Relaxed crystal structures

Tl3WO3F3 (R3), relaxed in r2SCAN+rVV10:
{"group": "R3", "cell": {"a": 6.489, "c": 14.654}, "sites": [["W", "3a", 0, 0, 0.02], ["Tl", "3a", 0, 0, 0.5112], ["Tl", "3a", 0, 0, 0.2688], ["Tl", "3a", 0, 0, 0.7607], ["O", "9b", 0.0595, 0.2708, 0.0733], ["F", "9b", -0.0369, -0.2425, -0.0798]]}

Rb3WO3F3 (R3), relaxed in r2SCAN+rVV10:
{"group": "R3", "cell": {"a": 6.45, "c": 15.435}, "sites": [["W", "3a", 0, 0, 0.02], ["Rb", "3a", 0, 0, 0.5098], ["Rb", "3a", 0, 0, 0.2652], ["Rb", "3a", 0, 0, 0.7668], ["O", "9b", 0.0745, 0.2758, 0.0707], ["F", "9b", -0.0601, -0.2553, -0.0741]]}

TlWF7 (R3), relaxed in r2SCAN+rVV10:
{"group": "R3", "cell": {"a": 7.177, "c": 8.669}, "sites": [["W", "3a", 0, 0, 0], ["Tl", "3a", 0, 0, 0.5497], ["F", "3a", 0, 0, 0.2169], ["F", "9b", 0.2274, 0.2737, 0.05], ["F", "9b", 0.2139, 0.0345, -0.1479]]}

TlWF6 (R-3), relaxed in r2SCAN+rVV10:
{"group": "R-3", "cell": {"a": 7.523, "c": 7.465}, "sites": [["W", "3a", 0, 0, 0], ["Tl", "3b", 0, 0, 0.5], ["F", "18f", 0.1796, 0.2309, 0.1409]]}

HgWF6 (R-3), no spin, relaxed in r2SCAN+rVV10:
{"group": "R-3", "cell": {"a": 7.803, "c": 8.161}, "sites": [["W", "3a", 0, 0, 0], ["Hg", "3b", 0, 0, 0.5], ["F", "18f", 0.1792, 0.2037, 0.1305]]}

Tl2WO2F4 (C2), relaxed in r2SCAN+rVV10:
{"group": "C2", "cell": {"a": 10.091, "b": 6.096, "c": 4.715, "beta": 88.94}, "sites": [["W", "2a", 0, 0.035, 0], ["Tl", "4c", 0.3403, 0.0216, 0.6836], ["O", "4c", -0.0848, 0.2169, 0.2237], ["F", "4c", -0.0804, -0.2286, 0.21], ["F", "4c", 0.1489, -0.0139, 0.2388]]}

RbTl2WO3F3 (R3), relaxed in r2SCAN+rVV10:
{"group": "R3", "cell": {"a": 6.486, "c": 14.838}, "sites": [["W", "3a", 0, 0, 0.02], ["Tl", "3a", 0, 0, 0.5109], ["Rb", "3a", 0, 0, 0.2648], ["Tl", "3a", 0, 0, 0.7634], ["O", "9b", 0.0643, 0.272, 0.0729], ["F", "9b", -0.0442, -0.2453, -0.0786]]}

Tl3WO3F3 (Pc), relaxed in r2SCAN+rVV10:
{"group": "Pn", "cell": {"a": 6.815, "b": 5.912, "c": 8.821, "beta": 91.93}, "sites": [["W", "2a", -0.029, 0.2405, 0.03], ["Tl", "2a", 0.0037, 0.2482, 0.5049], ["Tl", "2a", 0.4838, 0.2371, 0.2594], ["Tl", "2a", 0.4927, 0.2602, 0.757], ["O", "2a", 0.0938, 0.2082, 0.2105], ["O", "2a", -0.2186, 0.4333, 0.0757], ["O", "2a", -0.1571, -0.0236, 0.019], ["F", "2a", -0.0908, 0.2983, -0.1966], ["F", "2a", 0.2037, 0.0861, -0.0723], ["F", "2a", 0.1499, 0.5115, -0.0146]]}

Tl3WO3F3 (P21), relaxed in r2SCAN+rVV10:
{"group": "P2_1", "cell": {"a": 6.801, "b": 5.903, "c": 8.876, "beta": 94.56}, "sites": [["W", "2a", 0.7154, 0.2405, 0.7769], ["Tl", "2a", 0.7462, 0.253, 0.2543], ["Tl", "2a", 0.2317, 0.2445, -0.006], ["Tl", "2a", 0.2515, 0.2691, 0.49], ["O", "2a", 0.8356, 0.2053, 0.9618], ["O", "2a", 0.5181, 0.4236, 0.8153], ["O", "2a", 0.5954, -0.0281, 0.7544], ["F", "2a", 0.6538, 0.3052, 0.549], ["F", "2a", 0.9552, 0.1027, 0.6839], ["F", "2a", 0.8883, 0.5211, 0.7451]]}

AgWF7 (R3), relaxed in r2SCAN+rVV10:
{"group": "R3", "cell": {"a": 7.028, "c": 7.756}, "sites": [["W", "3a", 0, 0, 0], ["Ag", "3a", 0, 0, 0.5494], ["F", "3a", 0, 0, 0.2434], ["F", "9b", 0.219, 0.283, 0.056], ["F", "9b", 0.2212, 0.0462, -0.1685]]}

Tl3WO3F3 (R-3), relaxed in r2SCAN+rVV10:
{"group": "R-3", "cell": {"a": 6.531, "c": 28.953}, "sites": [["Tl", "3a", 0, 0, 0], ["Tl", "6c", 0, 0, 0.3761], ["Tl", "3b", 0, 0, 0.5], ["Tl", "6c", 0, 0, 0.1242], ["W", "6c", 0, 0, 0.2442], ["O", "18f", 0.0414, 0.2612, 0.2164], ["F", "18f", 0.0408, 0.245, 0.7059]]}
